Relaxed surfaces of LiSb3O8 (Immm)

Miller indices refer to the conventional cell with roughly a = 6.7 Å, b = 6.5 Å, c = 6.2 Å. A slab's termination, or an adsorbate's site, needn't be the most stable one. Unless it was free, the lattice is the bulk crystal's, which may come from another functional.

A (100) slab (4 Li, 32 O and 12 Sb atoms), relaxed in r2SCAN:
48
Lattice="6.181 0 0 0 6.4661 0 0 0 26.9567" pbc="T T F"
O 0 0 6.997
O 3.091 0 7.168
Sb 1.485 0 8.282
Sb 4.696 0 8.282
O 1.474 1.996 8.335
O 4.707 1.996 8.335
O 1.474 4.47 8.335
O 4.707 4.47 8.335
Sb 0 3.233 8.599
Li 3.091 3.233 8.561
O 0 0 9.622
O 3.091 0 9.697
O 3.091 3.233 10.54
O 0 3.233 10.588
Li 0 0 11.703
Sb 3.091 0 11.711
O 1.596 1.276 11.805
O 4.585 1.276 11.805
O 1.596 5.19 11.805
O 4.585 5.19 11.805
Sb 1.627 3.233 11.874
Sb 4.554 3.233 11.874
O 0 3.233 13.105
O 3.091 3.233 13.173
O 0 0 13.784
O 3.091 0 13.851
Sb 1.464 0 15.083
Sb 4.717 0 15.083
O 1.494 1.957 15.151
O 4.687 1.957 15.151
Sb 0 3.233 15.245
O 1.494 4.509 15.151
O 4.687 4.509 15.151
Li 3.091 3.233 15.254
O 0 0 16.417
O 3.091 0 16.368
O 0 3.233 17.26
O 3.091 3.233 17.335
Li 0 0 18.396
Sb 3.091 0 18.358
O 1.616 1.237 18.622
O 4.565 1.237 18.622
O 1.616 5.229 18.622
O 4.565 5.229 18.622
Sb 1.605 3.233 18.674
Sb 4.576 3.233 18.674
O 0 3.233 19.789
O 3.091 3.233 19.96
